Relaxed surfaces of Ag4TeO5 (C2/c)

Miller indices refer to the conventional cell with roughly a = 16.0 Å, b = 6.3 Å, c = 11.3 Å, beta = 105.1°. A slab's termination, or an adsorbate's site, needn't be the most stable one. Unless it was free, the lattice is the bulk crystal's, which may come from another functional.

A (010) slab (64 Ag, 80 O and 16 Te atoms), relaxed in r2SCAN+rVV10 with the first 78 atoms held:
160
Lattice="11.2121 0 0 4.174 15.3673 0 0 0 29.6133" pbc="T T F"
Ag 11.203 0.937 11.803
Te 7.051 5.377 11.837
Te 2.729 9.99 11.837
Ag 9.789 14.43 11.803
O 4.775 1.389 12.365
Ag 10.219 6.264 12.438
Ag 10.774 9.103 12.438
O 5.005 13.978 12.365
Ag 9.485 3.064 12.539
O 5.645 4.047 12.46
O 4.135 11.32 12.46
Ag 11.507 12.303 12.539
Ag 8.409 0 12.751
O 6.296 6.828 12.805
O 3.484 8.539 12.805
O 7.331 1.912 13.094
O 13.661 13.455 13.094
O 2.536 4.888 13.164
O 7.244 10.479 13.164
O 8.142 4.888 13.343
O 12.85 10.479 13.343
O 1.725 1.912 13.413
O 8.055 13.455 13.413
O 11.902 6.828 13.702
O 9.09 8.539 13.702
Ag 2.803 0 13.756
Ag 3.879 3.064 13.968
O 11.251 4.047 14.047
O 9.741 11.32 14.047
Ag 5.901 12.303 13.968
O 10.381 1.389 14.142
Ag 4.613 6.264 14.069
Ag 5.168 9.103 14.069
O 10.611 13.978 14.142
Ag 5.597 0.937 14.704
Te 12.657 5.377 14.67
Te 8.335 9.99 14.67
Ag 4.183 14.43 14.704
Ag 6.65 3.842 14.807
Ag 3.13 11.525 14.807
Te 0.642 2.306 14.944
Ag 7.702 6.746 14.909
Ag 13.29 8.621 14.909
Te 9.138 13.061 14.944
Ag 8.687 1.419 15.545
O 2.918 6.294 15.472
O 6.862 9.073 15.472
Ag 12.306 13.948 15.545
O 2.048 3.637 15.566
Ag 9.42 4.62 15.646
Ag 11.572 10.748 15.646
O 7.732 11.731 15.566
O 1.397 0.856 15.911
Ag 10.496 7.684 15.858
O 8.383 14.512 15.911
O 11.574 5.771 16.201
O 9.418 9.596 16.201
O 5.157 2.796 16.27
O 4.623 12.572 16.27
O 10.763 2.796 16.449
O 10.229 12.572 16.449
O 5.968 5.771 16.519
O 3.812 9.596 16.519
O 7.003 0.856 16.808
O 13.989 14.512 16.808
Ag 4.89 7.684 16.862
Ag 3.814 4.62 17.074
Ag 5.966 10.748 17.074
Ag 3.081 1.419 17.175
O 7.654 3.637 17.154
O 8.524 6.294 17.248
O 12.468 9.073 17.248
O 13.338 11.731 17.154
Ag 6.699 13.948 17.175
Te 6.248 2.306 17.776
Ag 2.096 6.746 17.811
Ag 7.684 8.621 17.811
Te 14.744 13.061 17.776
O 1.802 1.78 7.243
O 7.978 13.587 7.243
Ag 2.803 0 7.307
O 10.386 2.163 8.035
O 10.606 13.205 8.035
Te 0.877 2.468 8.727
Te 8.903 12.9 8.727
Ag 6.632 4.142 8.772
Ag 3.148 11.226 8.772
Ag 4.769 0.985 8.93
Ag 5.011 14.382 8.93
O 1.968 3.96 8.952
O 7.812 11.407 8.952
Ag 8.917 1.555 9.51
Ag 12.075 13.812 9.51
O 1.357 1.01 9.854
O 8.423 14.357 9.854
O 5.183 2.844 10.029
O 4.597 12.523 10.029
Ag 9.85 4.821 10.156
Ag 11.142 10.546 10.156
Ag 3.706 4.676 10.255
O 5.878 5.778 10.321
O 3.902 9.589 10.321
Ag 6.074 10.691 10.255
O 11.082 3.104 10.38
O 9.91 12.263 10.38
O 7.068 0.931 10.537
O 13.924 14.436 10.537
Ag 4.89 7.684 10.593
O 7.646 3.681 10.903
O 13.346 11.686 10.903
O 8.48 6.367 10.999
O 12.512 9 10.999
Ag 2.991 1.48 11.159
Ag 6.789 13.888 11.159
Te 6.253 2.318 11.56
Ag 1.312 4.054 11.628
Ag 8.468 11.313 11.628
Te 14.739 13.049 11.56
Ag 2.231 6.764 11.66
Ag 7.549 8.604 11.66
Ag 10.851 1.02 17.92
Ag 1.243 3.703 17.912
Ag 8.537 11.664 17.912
Ag 10.141 14.347 17.92
Te 7.031 5.342 18.079
Te 2.75 10.025 18.079
Ag 10.184 6.265 18.548
Ag 10.808 9.102 18.548
O 4.759 1.383 18.572
O 5.021 13.984 18.572
O 5.645 3.997 18.676
O 4.135 11.37 18.676
O 6.1 6.744 18.982
O 3.68 8.623 18.982
Ag 8.409 0 19.072
O 7.411 1.862 19.255
O 13.581 13.505 19.255
Ag 9.325 2.996 19.391
Ag 11.667 12.372 19.391
Ag 3.473 2.853 19.633
O 11.156 4.168 19.644
O 8.111 5.026 19.601
O 11.962 6.645 19.566
O 9.03 8.722 19.566
O 12.881 10.342 19.601
O 9.836 11.199 19.644
Ag 6.307 12.514 19.633
Ag 4.229 6.24 19.957
Ag 5.551 9.128 19.957
Ag 7.894 6.928 20.746
Ag 13.099 8.439 20.746
Te 12.326 5.207 20.822
Te 8.666 10.16 20.822
O 2.206 3.716 21.05
O 7.574 11.651 21.05
O 2.578 6.369 21.316
O 7.202 8.999 21.316
Ag 10.496 7.684 22.012
O 11.141 5.642 22.15
O 9.851 9.725 22.15

A (100) slab (32 Ag, 40 O and 8 Te atoms), relaxed in r2SCAN+rVV10 with the first 30 atoms held:
80
Lattice="6.2126 0 0 0 11.2121 0 0 0 28.9115" pbc="T T F"
Ag 2.392 3.814 11.82
Ag 3.821 9.42 11.82
O 0.089 2.536 12.088
O 6.123 8.142 12.088
Te 4.796 1.445 12.577
Te 1.416 7.051 12.577
O 3.265 0.362 12.971
O 2.947 5.968 12.971
O 3.994 2.918 13.494
Ag 5.397 4.613 13.464
O 2.218 8.524 13.494
Ag 0.815 10.219 13.464
Ag 1.655 2.096 13.946
Ag 4.557 7.702 13.946
O 5.764 0.69 14.028
O 0.448 6.296 14.028
Ag 2.604 4.89 14.884
Ag 3.609 10.496 14.884
O 0.448 3.484 15.739
O 5.764 9.09 15.739
Ag 4.557 2.078 15.821
Ag 1.655 7.684 15.821
O 2.218 1.256 16.273
Ag 5.397 5.168 16.303
O 3.994 6.862 16.273
Ag 0.815 10.774 16.303
O 2.947 3.812 16.796
O 3.265 9.418 16.796
Te 1.416 2.729 17.19
Te 4.796 8.335 17.19
Ag 3.935 3.596 8.015
Ag 2.278 9.202 8.015
O 3.122 1.408 8.133
O 3.091 7.014 8.133
Ag 1.179 0.44 8.216
Ag 5.034 6.046 8.216
O 0.757 5.099 8.387
O 5.456 10.705 8.387
O 5.611 2.14 8.906
O 0.601 7.746 8.906
Ag 1.48 3.027 9.233
Ag 4.733 8.633 9.233
Te 4.415 0.73 9.393
Te 1.798 6.336 9.393
O 3.066 4.96 9.869
O 3.146 10.566 9.869
Ag 5.357 4.037 10.497
Ag 0.856 9.643 10.497
O 3.76 1.99 10.86
O 2.453 7.596 10.86
O 5.441 0.143 11.126
O 0.772 5.749 11.126
Ag 1.608 0.944 11.253
Ag 4.604 6.55 11.253
O 6.124 1.615 17.645
O 0.088 7.221 17.645
Ag 3.9 0.368 17.998
Ag 2.313 5.974 17.998
O 0.788 4.052 18.55
O 5.424 9.658 18.55
Ag 4.66 3.286 18.587
Ag 1.552 8.892 18.587
O 2.409 2.112 18.865
O 3.803 7.718 18.865
Ag 0.638 0.274 19.519
Ag 5.575 5.88 19.519
O 3.157 4.668 19.78
O 3.055 10.274 19.78
Te 1.805 3.4 20.323
Te 4.408 9.006 20.323
O 0.4 2.214 20.712
O 5.813 7.82 20.712
Ag 4.103 0.939 21.146
Ag 2.11 6.545 21.146
O 0.856 4.785 21.245
O 5.357 10.391 21.245
Ag 4.999 3.808 21.431
Ag 1.214 9.414 21.431
O 3.029 2.73 21.608
O 3.184 8.336 21.608
